Relaxed surfaces of HfB (Pnma)

Miller indices refer to the conventional cell with roughly a = 6.5 Å, b = 3.2 Å, c = 4.9 Å. A slab's termination, or an adsorbate's site, needn't be the most stable one. Unless it was free, the lattice is the bulk crystal's, which may come from another functional.

A (211) slab (20 B and 20 Hf atoms), relaxed in r2SCAN:
40
Lattice="5.88 0 0 -2.3584 8.4587 0 0 0 24.423" pbc="T T F"
Hf 0.122 0.241 7.587
B 0.907 2.571 7.785
Hf 2.938 0.992 8.15
Hf 2.787 4.101 8.052
B -0.365 7.184 8.086
B 3.968 6.379 8.383
B 5.125 2.35 8.515
Hf -0.119 4.751 8.59
Hf 1.832 6.969 9.43
B 4.939 0.904 9.666
B 3.775 5.427 9.927
Hf 1.105 2.332 10.136
B 2.1 4.62 10.305
Hf -1.113 7.734 10.253
B 3.299 0.658 10.556
Hf 4.042 3.057 10.661
Hf 0.067 5.271 11.665
B 0.842 7.667 11.752
B 2.008 3.727 12.001
Hf 5.215 0.629 12.195
Hf 3.023 5.999 12.228
B 0.35 2.901 12.422
B -0.842 7.419 12.671
Hf 2.292 1.357 12.758
Hf 4.197 3.57 13.762
B -0.941 5.97 13.867
B 0.258 2.008 14.118
Hf 1.113 7.352 14.17
Hf 1.254 4.296 14.287
B 4.463 1.201 14.496
B 3.299 5.724 14.757
Hf -1.832 8.118 14.993
Hf 2.478 1.877 15.833
B 3.113 4.278 15.908
B 4.271 0.249 16.04
Hf -0.579 5.636 16.273
B 0.365 7.903 16.337
Hf -0.429 2.527 16.371
B 1.451 4.057 16.638
Hf 2.237 6.386 16.836

A (210) slab (20 B and 20 Hf atoms), relaxed in r2SCAN:
40
Lattice="4.9214 0 0 0 9.1624 0 0 0 25.039" pbc="T T F"
Hf 3.116 2.069 7.747
B 4.388 4.196 7.666
Hf 4.267 6.65 7.747
B 2.994 8.778 7.666
Hf 0.644 0.231 8.189
Hf 1.817 4.812 8.189
B 0.408 2.797 8.407
B 2.052 7.378 8.407
B 4.467 1.891 9.782
B 2.915 6.472 9.782
Hf 4.288 4.401 10.025
Hf 3.094 8.982 10.025
Hf 1.836 2.598 10.456
Hf 0.625 7.179 10.456
B 0.475 0.49 10.656
B 1.985 5.071 10.656
B 2.917 4.206 12.08
B 4.466 8.787 12.08
Hf 4.302 2.121 12.273
Hf 3.08 6.702 12.273
Hf 1.842 0.323 12.766
Hf 0.619 4.904 12.766
B 2.005 2.819 12.959
B 0.456 7.401 12.959
B 2.936 1.954 14.383
B 4.446 6.535 14.383
Hf 3.085 4.428 14.583
Hf 4.297 9.009 14.583
Hf 0.634 2.625 15.014
Hf 1.827 7.206 15.014
B 2.006 0.553 15.257
B 0.454 5.134 15.257
B 4.513 4.228 16.632
B 2.869 8.809 16.632
Hf 3.104 2.213 16.85
Hf 4.278 6.794 16.85
Hf 0.655 0.375 17.292
Hf 1.806 4.956 17.292
B 0.533 2.829 17.373
B 1.927 7.41 17.373

A (101) slab (12 B and 12 Hf atoms), relaxed in r2SCAN with the first 8 atoms held:
24
Lattice="3.2176 0 0 0 8.1706 0 0 0 25.8012" pbc="T T F"
Hf 2.413 3.141 11.428
Hf 0.804 0.546 11.842
Hf 0.804 5.374 12.826
B 2.413 7.283 13.114
B 0.804 2.894 13.343
B 2.413 3.758 13.856
B 0.804 7.539 14.085
Hf 2.413 1.277 14.373
Hf 2.413 0.119 7.561
Hf 0.804 5.737 7.965
Hf 0.804 2.424 8.878
B 2.413 4.339 9.239
B 0.804 8.108 9.419
B 2.413 0.802 9.925
B 0.804 4.595 10.152
Hf 2.413 6.5 10.443
Hf 2.413 6.121 15.32
Hf 0.804 3.559 15.726
Hf 0.804 0.277 16.962
B 2.413 2.199 17.217
B 0.804 5.98 17.34
B 2.413 6.74 17.576
B 0.804 2.598 17.903
Hf 2.413 4.318 18.266

A (112) slab (24 B and 24 Hf atoms), relaxed in r2SCAN:
48
Lattice="7.2726 0 0 -2.8472 7.5847 0 0 0 25.0301" pbc="T T F"
Hf 3.652 0.821 7.506
Hf -0.693 2.494 7.57
B -1.091 6.839 7.893
B 4.232 3.119 7.983
B 1.266 0.923 8.142
B 3.253 4.585 8.121
Hf 0.847 5.391 8.112
Hf 3.696 7.092 8.142
Hf 2.25 2.83 9.327
Hf 5.333 4.78 9.277
B 0.229 1.351 9.555
B 2.824 5.316 9.699
B 1.789 6.859 9.775
B -0.138 3.168 9.873
Hf 5.094 1.716 10.036
Hf -0.638 7.431 10.114
Hf 0.892 5.049 11.232
Hf 3.804 6.956 11.272
B -1.168 3.595 11.387
B 1.399 7.49 11.554
B 3.186 1.492 11.661
B -1.53 5.414 11.746
Hf 0.752 2.041 11.927
Hf 3.692 3.943 11.892
Hf 5.251 1.553 13.103
Hf -0.536 7.236 13.138
B 4.686 5.765 13.284
B 2.818 2.102 13.369
B 1.758 3.689 13.476
B 4.324 7.583 13.643
Hf -0.648 4.223 13.758
Hf 2.264 6.129 13.798
Hf 3.795 3.747 14.916
Hf 0.91 1.878 14.994
B 6.142 0.426 15.157
B 1.367 4.32 15.255
B 0.332 5.863 15.332
B 5.774 2.243 15.475
Hf 3.754 0.763 15.703
Hf -2.177 6.398 15.753
B 4.738 2.671 16.888
Hf -0.54 4.086 16.888
Hf 2.309 5.787 16.918
B -0.097 6.593 16.909
B 1.771 0.475 17.047
B 4.247 4.339 17.137
Hf 6.697 1.1 17.461
Hf 2.352 2.773 17.524

A (102) slab (20 B and 20 Hf atoms), relaxed in r2SCAN:
40
Lattice="3.2176 0 0 0 13.9417 0 0 0 25.5073" pbc="T T F"
B 0.804 0.888 7.962
Hf 2.413 2.646 8.043
B 0.804 4.471 7.991
Hf 0.804 10.383 8.001
Hf 0.804 6.943 8.055
Hf 2.413 13.093 8.234
B 2.413 5.118 8.468
B 2.413 8.675 8.825
B 0.804 8.682 9.791
B 0.804 12.277 10.048
Hf 0.804 0.875 10.301
Hf 0.804 4.329 10.339
Hf 2.413 6.929 10.622
Hf 2.413 10.441 10.583
B 2.413 12.957 10.748
B 2.413 2.606 11.15
B 0.804 2.599 12.128
B 0.804 6.183 12.388
Hf 0.804 8.699 12.566
Hf 0.804 12.197 12.552
Hf 2.413 4.352 12.941
Hf 2.413 0.855 12.955
B 2.413 6.868 13.119
B 2.413 10.453 13.379
B 0.804 10.445 14.358
B 0.804 0.094 14.759
Hf 0.804 2.61 14.925
Hf 0.804 6.122 14.886
Hf 2.413 8.722 15.169
Hf 2.413 12.177 15.207
B 2.413 0.775 15.459
B 2.413 4.369 15.716
B 0.804 4.377 16.683
B 0.804 7.933 17.039
Hf 0.804 13.9 17.273
Hf 2.413 2.668 17.507
Hf 2.413 6.109 17.452
B 2.413 8.58 17.516
Hf 0.804 10.406 17.465
B 2.413 12.164 17.545

A (203) slab (28 B and 28 Hf atoms), relaxed in r2SCAN with the first 21 atoms held:
56
Lattice="3.2176 0 0 0 21.9025 0 0 0 25.4199" pbc="T T F"
B 2.413 17.143 11.056
Hf 2.413 11.009 11.218
B 2.413 13.542 11.154
Hf 0.804 4.917 11.528
Hf 2.413 7.544 11.586
Hf 0.804 1.452 11.896
B 0.804 20.822 11.96
B 0.804 17.22 12.058
B 2.413 3.279 12.522
B 2.413 21.58 12.619
Hf 2.413 19.047 12.683
Hf 0.804 12.955 12.993
Hf 2.413 15.582 13.052
B 0.804 6.957 13.426
Hf 0.804 9.49 13.362
B 0.804 3.356 13.523
B 2.413 11.317 13.987
Hf 2.413 5.183 14.149
B 2.413 7.716 14.085
Hf 2.413 1.718 14.517
Hf 0.804 20.993 14.459
Hf 0.804 21.048 7.526
B 0.804 18.52 7.773
B 2.413 0.787 8.171
Hf 2.413 16.817 8.183
B 2.413 19.245 8.178
Hf 0.804 10.714 8.646
Hf 2.413 13.351 8.691
B 0.804 1.075 8.901
Hf 0.804 7.256 9.042
B 0.804 4.746 9.197
Hf 2.413 2.909 9.518
B 2.413 5.443 9.53
B 2.413 9.072 9.62
Hf 0.804 18.774 10.11
Hf 2.413 21.363 10.16
Hf 0.804 15.321 10.414
B 0.804 12.788 10.48
B 0.804 9.192 10.576
Hf 0.804 17.487 14.816
B 0.804 11.411 14.927
B 0.804 14.981 14.885
B 2.413 19.313 15.418
B 2.413 15.737 15.547
Hf 2.413 13.213 15.619
Hf 0.804 7.266 15.91
Hf 2.413 9.875 15.972
B 0.804 4.953 16.068
B 0.804 0.911 16.292
B 0.804 19.372 16.378
B 2.413 4.806 16.595
B 2.413 1.502 16.89
Hf 2.413 21.092 17.071
Hf 0.804 15.213 17.343
Hf 0.804 3.073 17.371
Hf 2.413 17.776 17.368

A (111) slab (20 B and 20 Hf atoms), relaxed in r2SCAN:
40
Lattice="5.88 0 0 1.7608 7.0562 0 0 0 26.8173" pbc="T T F"
B 6.18 4.54 7.711
Hf 5.196 2.437 7.992
B 3.239 1.034 8.153
Hf 2.243 3.303 8.292
Hf 4.276 5.743 8.543
B 1.588 0.972 8.915
Hf 7.106 6.529 8.866
B 6.116 4.283 9.466
B 4.503 3.652 10.018
B 3.19 6.977 10.439
Hf 3.476 1.401 10.457
Hf 6.412 2.239 10.791
Hf 2.444 4.664 11.013
Hf 5.381 5.528 11.428
B 7.413 6.986 11.352
B 4.365 3.28 11.865
B 2.71 2.616 12.492
Hf 1.697 0.361 12.92
B 7.315 5.94 12.944
Hf 4.643 1.228 13.265
Hf 6.551 3.633 13.552
Hf 3.618 4.5 13.897
B 5.641 5.978 13.874
B 2.604 2.246 14.326
B 0.95 1.582 14.953
Hf 1.694 6.39 15.389
B 5.543 4.932 15.465
Hf 2.871 0.198 15.805
Hf 4.782 2.622 16.026
Hf 1.838 3.461 16.361
B 3.885 4.941 16.378
B 0.812 1.209 16.8
B 5.078 0.579 17.351
B 3.727 3.89 17.902
Hf 5.849 5.388 17.951
Hf 2.799 6.175 18.275
Hf 3.071 1.558 18.525
B 2.076 3.828 18.664
Hf 5.999 2.424 18.826
B 5.015 0.322 19.106

A (301) slab (24 B and 24 Hf atoms), relaxed in r2SCAN:
48
Lattice="3.2176 0 0 0 16.1407 0 0 0 25.6676" pbc="T T F"
Hf 2.413 1.72 7.601
Hf 0.804 4.339 7.698
B 2.413 15.413 7.749
B 0.804 7.281 8.072
B 2.413 8.072 8.101
Hf 2.413 10.957 8.08
Hf 0.804 13.603 8.098
B 0.804 16.055 8.199
B 2.413 3.692 9.451
Hf 2.413 6.176 9.483
Hf 0.804 8.963 9.678
B 0.804 11.684 9.804
B 2.413 12.681 9.831
Hf 2.413 15.458 10.115
Hf 0.804 1.912 10.158
B 0.804 4.37 10.16
B 2.413 8.292 11.505
Hf 2.413 10.783 11.52
Hf 0.804 13.392 11.65
B 0.804 0.059 11.866
B 2.413 1.055 11.907
Hf 2.413 3.818 11.996
Hf 0.804 6.48 12.13
B 0.804 8.976 12.204
B 2.413 12.764 13.464
Hf 2.413 15.26 13.538
Hf 0.804 1.781 13.671
B 0.804 4.544 13.76
B 2.413 5.541 13.802
Hf 2.413 8.347 14.018
Hf 0.804 10.957 14.148
B 0.804 13.448 14.162
B 2.413 1.229 15.508
Hf 2.413 3.688 15.51
Hf 0.804 6.282 15.552
B 0.804 9.059 15.837
B 2.413 10.056 15.864
Hf 2.413 12.776 15.99
B 0.804 1.907 16.216
Hf 0.804 15.564 16.185
B 2.413 5.685 17.469
Hf 2.413 8.137 17.569
Hf 0.804 10.783 17.588
B 0.804 13.667 17.566
B 2.413 14.459 17.596
B 0.804 6.327 17.919
Hf 2.413 1.26 17.97
Hf 0.804 3.879 18.066

A (203) slab (28 B and 28 Hf atoms), relaxed in r2SCAN with the first 20 atoms held:
56
Lattice="3.2176 0 0 0 21.9025 0 0 0 24.9484" pbc="T T F"
Hf 0.804 9.49 10.8
B 0.804 6.957 10.864
B 0.804 3.356 10.961
B 2.413 11.317 11.425
B 2.413 7.716 11.523
Hf 2.413 5.183 11.586
Hf 0.804 20.993 11.896
Hf 2.413 1.718 11.955
B 0.804 14.995 12.329
Hf 0.804 17.528 12.265
B 0.804 11.394 12.427
B 2.413 19.355 12.89
B 2.413 15.754 12.988
Hf 2.413 13.221 13.052
Hf 0.804 7.129 13.362
Hf 2.413 9.756 13.421
Hf 0.804 3.664 13.731
B 0.804 1.131 13.795
B 0.804 19.432 13.892
B 2.413 5.491 14.356
Hf 0.804 18.749 7.561
Hf 2.413 21.329 7.603
Hf 0.804 15.311 7.944
B 0.804 12.841 8.135
Hf 2.413 11.02 8.374
B 0.804 9.26 8.467
B 2.413 13.532 8.542
B 2.413 17.107 8.539
Hf 0.804 4.845 8.989
Hf 2.413 7.563 8.984
Hf 0.804 1.453 9.318
B 0.804 20.821 9.403
B 0.804 17.219 9.497
B 2.413 3.28 10.013
Hf 2.413 19.048 10.114
B 2.413 21.574 10.052
Hf 0.804 12.953 10.481
Hf 2.413 15.562 10.498
B 2.413 1.894 14.444
Hf 2.413 21.256 14.509
Hf 0.804 15.226 14.79
Hf 2.413 17.822 14.86
B 0.804 5.603 15.318
B 0.804 9.22 15.425
Hf 0.804 11.75 15.401
B 2.413 9.916 15.753
Hf 2.413 7.413 15.911
B 2.413 13.588 16.018
Hf 0.804 1.298 16.338
Hf 2.413 3.996 16.305
B 0.804 13.853 16.751
B 0.804 17.278 16.779
B 2.413 21.516 16.827
Hf 0.804 19.764 16.95
B 2.413 17.963 17.203
Hf 2.413 15.486 17.425

A (302) slab (28 B and 28 Hf atoms), relaxed in r2SCAN with the first 23 atoms held:
56
Lattice="3.2176 0 0 0 19.7011 0 0 0 27.0309" pbc="T T F"
B 2.413 13.698 11.385
B 2.413 8.998 11.584
Hf 0.804 2.143 11.681
Hf 0.804 7.07 11.683
Hf 2.413 11.371 12.386
Hf 2.413 16.298 12.388
B 0.804 9.443 12.485
B 0.804 4.743 12.684
B 2.413 5.692 13.014
B 2.413 0.992 13.213
Hf 0.804 13.838 13.31
Hf 0.804 18.765 13.312
Hf 2.413 3.364 14.015
Hf 2.413 8.292 14.017
B 0.804 1.436 14.114
B 0.804 16.437 14.313
B 2.413 17.386 14.643
B 2.413 12.687 14.842
Hf 0.804 5.831 14.94
Hf 0.804 10.758 14.941
Hf 2.413 0.285 15.646
Hf 2.413 15.059 15.644
B 0.804 13.131 15.744
Hf 2.413 0.844 7.578
Hf 0.804 3.368 8.367
B 2.413 5.243 8.532
Hf 0.804 18.126 8.476
B 0.804 5.719 9.106
Hf 2.413 7.598 9.15
Hf 2.413 12.572 9.191
B 0.804 1.041 9.434
B 2.413 1.99 9.747
Hf 0.804 15.081 10.033
B 2.413 17.023 10.008
Hf 0.804 10.15 10.085
Hf 2.413 4.574 10.808
Hf 2.413 19.379 10.753
B 0.804 17.46 10.851
B 0.804 12.762 11.063
B 0.804 8.456 15.974
B 2.413 9.396 16.295
Hf 0.804 17.565 16.51
Hf 0.804 2.858 16.736
B 2.413 4.774 16.711
B 0.804 5.275 17.249
Hf 2.413 11.961 17.22
Hf 2.413 7.096 17.367
B 0.804 0.54 17.648
B 2.413 1.318 17.727
Hf 0.804 9.603 18.168
B 2.413 16.528 18.194
Hf 0.804 14.609 18.471
B 0.804 17.053 18.813
Hf 2.413 18.788 18.878
B 0.804 12.327 19
B 2.413 13.009 19.261

A (213) slab (32 B and 32 Hf atoms), relaxed in r2SCAN:
64
Lattice="8.7813 0 0 -2.4861 8.8187 0 0 0 25.056" pbc="T T F"
Hf 6.06 2.055 7.597
Hf 3.173 3.576 7.877
B 5.511 4.334 7.94
Hf -0.14 6.664 7.874
B 0.965 4.586 8.137
B 2.148 5.82 8.078
B 6.33 5.944 8.195
Hf 5.573 8.315 8.231
Hf 2.511 8.142 8.768
Hf 1.957 0.823 9.146
B 4.324 1.728 9.143
B -0.314 1.803 9.247
B 1.087 3.136 9.164
Hf 7.569 4.146 9.154
B 5.118 3.348 9.425
Hf 4.362 5.752 9.511
Hf 1.396 5.425 10.294
B 0.647 7.815 10.384
B 8.624 0.453 10.466
Hf 6.343 1.487 10.536
Hf -1.691 6.964 10.479
B 4.773 7.991 10.528
B 3.959 0.66 10.619
Hf 3.197 3.024 10.915
Hf 0.225 2.729 11.486
Hf 5.88 4.275 11.831
B -0.538 5.116 11.764
B 4.956 6.612 11.805
B 3.577 5.324 11.895
Hf 2.659 7.662 11.869
B 0.291 6.819 12.024
Hf 2.047 0.378 12.207
Hf 7.806 0.052 12.849
B 7.077 2.43 13.032
Hf 4.709 1.587 13.187
B 3.791 3.924 13.161
Hf 1.487 4.974 13.225
B 2.411 2.637 13.251
B -0.875 4.133 13.292
Hf -1.638 6.519 13.57
Hf 4.17 6.224 14.141
B 3.409 8.589 14.437
B 2.594 1.257 14.528
Hf 1.024 7.761 14.52
Hf 0.278 2.285 14.577
B -1.257 8.796 14.59
B 6.721 1.433 14.672
Hf 5.972 3.824 14.762
Hf 3.006 3.496 15.545
B 2.25 5.901 15.63
B -1.1 7.445 15.809
Hf -0.202 5.103 15.902
B 6.281 6.113 15.892
B 3.044 7.521 15.913
Hf 5.411 8.426 15.91
Hf 4.857 1.107 16.288
Hf 1.794 0.933 16.825
B 1.038 3.305 16.861
B 6.402 4.663 16.919
B 5.22 3.428 16.978
B 1.856 4.914 17.116
Hf 7.508 2.585 17.182
Hf 4.195 5.673 17.179
Hf 1.308 7.194 17.459

A (113) slab (32 B and 32 Hf atoms), relaxed in r2SCAN with the first 25 atoms held:
64
Lattice="7.2726 0 0 3.0018 9.9579 0 0 0 25.9817" pbc="T T F"
Hf 3.686 8.294 10.791
Hf 6.665 3.677 10.997
B 3.187 5.839 10.982
Hf 8.035 6.433 11.145
B 4.24 4.272 11.16
Hf 3.741 1.816 11.351
B 1.686 0.4 11.79
B 1.316 2.261 11.778
Hf 6.534 0.845 12.217
Hf 5.242 6.186 12.423
B 9.036 8.347 12.408
B 2.817 6.78 12.586
Hf 6.611 8.942 12.572
Hf 2.317 4.325 12.777
B 7.535 2.909 13.216
B 7.165 4.769 13.205
Hf 5.11 3.353 13.643
B 4.61 0.898 13.834
Hf 3.818 8.694 13.849
Hf 2.186 1.492 13.998
B 8.666 9.289 14.013
Hf 8.166 6.833 14.203
B 6.111 5.417 14.642
B 5.741 7.278 14.631
Hf 3.686 5.862 15.07
B 8.386 4.454 7.817
B 1.449 2.87 7.863
Hf 6.406 3.179 7.926
Hf 5.14 8.598 8.199
B 6.012 0.809 8.293
Hf 3.691 1.564 8.288
Hf 2.207 6.902 8.431
B 2.796 9.251 8.456
B 7.449 5.402 8.858
B 7.094 7.167 9.033
Hf 5.086 5.776 9.378
Hf 0.848 1.174 9.452
B 4.651 3.286 9.643
B 5.669 1.764 9.812
Hf 2.26 3.969 9.755
Hf 8.114 9.232 9.865
B 5.718 9.685 10.333
B 6.08 7.836 10.369
Hf 6.652 1.237 15.254
B 3.191 3.401 15.28
Hf 7.99 3.992 15.421
B 4.229 1.857 15.451
Hf 6.761 9.364 15.649
B 4.339 9.795 16.035
B 4.701 7.965 16.075
Hf 9.573 8.39 16.55
B 9.015 5.909 16.571
Hf 5.219 3.713 16.791
B 2.733 4.384 16.787
Hf 6.553 6.502 16.856
Hf 2.332 1.906 17.068
B 0.333 0.536 17.35
B 7.214 2.305 17.37
Hf 5.23 0.745 17.981
B 7.617 8.36 17.951
Hf 3.654 6.141 18.119
B 8.613 6.82 18.092
Hf 5.259 9.023 18.212
Hf 8.104 4.449 18.349
